Relaxed surfaces of Ca2YSbO6 (R-3)

Miller indices refer to the conventional cell with roughly a = 5.7 Å, c = 14.2 Å. A slab's termination, or an adsorbate's site, needn't be the most stable one. Unless it was free, the lattice is the bulk crystal's, which may come from another functional.

A (01-12) slab (4 Ca, 12 O, 2 Sb and 2 Y atoms), relaxed in r2SCAN with the first 10 atoms held:
20
Lattice="5.7192 0 0 0 5.765 0 0 0 22.0356" pbc="T T F"
Ca 2.56 0 9.996
O 0.035 5.185 10.032
Ca 0.161 2.883 10.326
O 2.687 3.462 10.29
O 1.671 1.295 11.71
O 4.449 1.874 11.855
Y 5.627 0 12.191
Sb 2.768 2.883 12.191
O 1.086 3.891 12.527
O 3.864 4.47 12.672
O 4.441 4.324 7.729
O 1.498 4.743 7.766
Y 2.802 2.987 8.101
Sb 5.633 5.751 8.222
O 4.156 1.244 8.465
O 1.151 1.532 8.636
Ca 5.303 2.742 13.934
O 2.924 2.387 14.101
Ca 3.076 0.198 14.163
O 5.326 0.552 14.304

A (01-12) slab (4 Ca, 12 O, 2 Sb and 2 Y atoms), relaxed in r2SCAN with the first 10 atoms held:
20
Lattice="5.7192 0 0 0 5.765 0 0 0 22.0356" pbc="T T F"
Ca 2.56 0 8.747
O 0.035 5.185 8.783
O 2.687 3.462 9.041
Ca 0.161 2.883 9.077
O 1.671 1.295 10.461
O 4.449 1.874 10.606
Y 5.627 0 10.942
Sb 2.768 2.883 10.942
O 1.086 3.891 11.278
O 3.864 4.47 11.423
O 4.452 4.37 6.419
O 1.522 4.752 6.576
Y 2.827 3.009 6.853
Sb 5.638 0.007 6.979
O 4.149 1.251 7.32
O 1.134 1.557 7.324
Ca 5.308 2.741 12.69
O 2.915 2.385 12.849
Ca 3.082 0.195 12.917
O 5.319 0.553 13.051

A (01-12) slab (4 Ca, 12 O, 2 Sb and 2 Y atoms), relaxed in r2SCAN with the first 6 atoms held:
20
Lattice="5.7192 0 0 0 5.765 0 0 0 22.0356" pbc="T T F"
O 4.452 4.37 6.452
O 1.522 4.752 6.608
Y 2.827 3.009 6.885
Sb 5.638 0.007 7.012
O 4.149 1.251 7.353
O 1.134 1.557 7.357
Ca 2.658 0.061 8.755
O 5.678 5.212 8.857
Ca 0.084 2.902 8.955
O 2.58 3.445 8.987
O 1.76 1.261 10.631
O 4.448 1.971 10.586
Sb 2.74 2.982 10.931
Y 5.64 0.023 10.996
O 3.73 4.669 11.171
O 1.013 3.875 11.286
Ca 5.291 2.758 12.72
Ca 2.992 0.333 12.764
O 2.979 2.58 12.852
O 5.251 0.573 13.059

A (01-12) slab with H added as an adsorbate (4 Ca, 1 H, 12 O, 2 Sb and 2 Y atoms, net moment 0.2 μB), relaxed in r2SCAN with the first 6 atoms held:
21
Lattice="5.7192 0 0 0 5.765 0 0 0 22.0356" pbc="T T F"
O 4.452 4.37 6.452
O 1.522 4.752 6.608
Y 2.827 3.009 6.885
Sb 5.638 0.007 7.012
O 4.149 1.251 7.353
O 1.134 1.557 7.357
Ca 2.593 0.063 8.554
Ca 5.482 2.908 8.584
O 0.04 5.18 8.876
O 2.987 3.521 9.071
O 1.98 1.237 10.608
O 4.767 2.027 10.596
Y 0.037 0.053 10.896
Sb 2.984 2.933 10.983
O 1.434 4.079 11.524
O 4.127 4.539 11.574
Ca 2.671 0.134 12.7
Ca 5.502 2.891 12.686
O 3.278 2.27 12.823
O 0.419 0.691 13.148
H 0.009 0.299 13.93

A (01-12) slab with H added as an adsorbate (4 Ca, 1 H, 12 O, 2 Sb and 2 Y atoms, net moment 1 μB), relaxed in r2SCAN with the first 6 atoms held:
21
Lattice="5.7192 0 0 0 5.765 0 0 0 22.0356" pbc="T T F"
O 5.319 0.553 6.452
Ca 3.082 0.195 6.586
O 2.915 2.385 6.654
Ca 5.308 2.741 6.813
O 3.864 4.47 8.08
O 1.086 3.891 8.225
Sb 2.753 2.898 8.55
Y 5.712 5.748 8.513
O 4.424 1.857 8.945
O 1.741 1.231 8.966
Ca 3.114 0.089 10.511
O 2.581 3.462 10.46
Ca 0.113 2.902 10.597
O 5.356 5.198 10.664
O 4.477 1.595 12.02
O 1.69 0.931 12.312
Y 2.776 2.998 12.576
Sb 5.473 5.634 12.603
O 0.761 3.88 12.717
H 2.312 0.3 12.768
O 3.648 4.894 12.887

A (01-12) slab with H added as an adsorbate (4 Ca, 1 H, 12 O, 2 Sb and 2 Y atoms, net moment 1 μB), relaxed in r2SCAN with the first 6 atoms held:
21
Lattice="5.7192 0 0 0 5.765 0 0 0 22.0356" pbc="T T F"
O 5.319 0.553 6.452
Ca 3.082 0.195 6.586
O 2.915 2.385 6.654
Ca 5.308 2.741 6.813
O 3.864 4.47 8.08
O 1.086 3.891 8.225
Sb 2.762 2.898 8.548
Y 5.698 5.751 8.519
O 1.741 1.236 8.943
O 4.432 1.876 8.972
Ca 0.206 2.864 10.485
O 2.563 3.475 10.463
Ca 3.028 0.045 10.648
O 5.357 5.261 10.67
O 1.524 1.071 12.076
O 4.599 1.81 12.319
Y 2.68 3.017 12.6
Sb 5.642 5.604 12.592
H 5.258 2.445 12.719
O 0.674 3.753 12.724
O 3.789 4.845 12.825

A (01-12) slab with H added as an adsorbate (4 Ca, 1 H, 12 O, 2 Sb and 2 Y atoms, net moment 1 μB), relaxed in r2SCAN with the first 6 atoms held:
21
Lattice="5.7192 0 0 0 5.765 0 0 0 22.0356" pbc="T T F"
O 4.452 4.37 6.452
O 1.522 4.752 6.608
Y 2.827 3.009 6.885
Sb 5.638 0.007 7.012
O 4.149 1.251 7.353
O 1.134 1.557 7.357
Ca 2.585 0.062 8.622
Ca 5.618 2.815 8.891
O 5.697 5.163 8.861
O 2.962 3.536 9.001
O 1.644 1.363 10.344
O 4.427 1.782 10.619
Sb 2.814 2.861 10.867
Y 5.705 5.716 11.023
O 1.232 3.925 11.248
O 3.998 4.262 11.654
Ca 5.65 2.717 12.735
O 2.526 2.118 12.851
O 5.369 0.581 13.064
Ca 3.327 5.724 13.286
H 2.824 2.771 13.531

A (01-12) slab with H added as an adsorbate (4 Ca, 1 H, 12 O, 2 Sb and 2 Y atoms, net moment 1 μB), relaxed in r2SCAN with the first 6 atoms held:
21
Lattice="5.7192 0 0 0 5.765 0 0 0 22.0356" pbc="T T F"
O 5.319 0.553 6.452
Ca 3.082 0.195 6.586
O 2.915 2.385 6.654
Ca 5.308 2.741 6.813
O 3.864 4.47 8.08
O 1.086 3.891 8.225
Sb 2.756 2.898 8.545
Y 5.704 5.74 8.518
O 1.753 1.221 8.923
O 4.431 1.857 8.962
Ca 3.075 0.098 10.523
O 2.588 3.486 10.452
Ca 0.129 2.856 10.619
O 5.3 5.151 10.684
O 1.549 1.08 12.003
O 4.439 1.577 12.066
Y 2.725 2.888 12.519
Sb 5.678 5.748 12.53
O 0.837 3.971 12.753
O 3.716 4.834 13.054
H 3.108 5.55 13.279

A (01-12) slab with H added as an adsorbate (4 Ca, 1 H, 12 O, 2 Sb and 2 Y atoms, net moment 1 μB), relaxed in r2SCAN with the first 6 atoms held:
21
Lattice="5.7192 0 0 0 5.765 0 0 0 22.0356" pbc="T T F"
O 5.319 0.553 6.452
Ca 3.082 0.195 6.586
O 2.915 2.385 6.654
Ca 5.308 2.741 6.813
O 3.864 4.47 8.08
O 1.086 3.891 8.225
Sb 2.759 2.901 8.547
Y 5.703 5.742 8.522
O 1.752 1.235 8.95
O 4.439 1.872 8.957
Ca 0.184 2.837 10.53
O 2.55 3.507 10.461
Ca 3.043 0.082 10.631
O 5.411 5.162 10.688
O 1.487 1.135 12.024
O 4.465 1.664 12.018
Sb 5.554 0.06 12.541
Y 2.819 2.938 12.528
O 3.863 4.779 12.879
O 0.802 3.859 12.95
H 0.04 3.376 13.292

A (01-12) slab (4 Ca, 12 O, 2 Sb and 2 Y atoms), relaxed in r2SCAN with the first 6 atoms held:
20
Lattice="5.7192 0 0 0 5.765 0 0 0 22.0356" pbc="T T F"
O 5.319 0.553 6.452
Ca 3.082 0.195 6.586
O 2.915 2.385 6.654
Ca 5.308 2.741 6.813
O 3.864 4.47 8.08
O 1.086 3.891 8.225
Y 5.698 5.745 8.495
Sb 2.763 2.906 8.565
O 1.738 1.244 8.997
O 4.44 1.871 8.97
O 2.59 3.487 10.494
Ca 0.18 2.827 10.614
O 5.302 5.12 10.591
Ca 2.991 0.124 10.676
O 1.385 1.196 12.139
O 4.438 1.56 12.097
Sb 5.596 5.716 12.397
Y 2.818 3.029 12.619
O 1.014 4.219 12.817
O 4.012 4.803 13.027
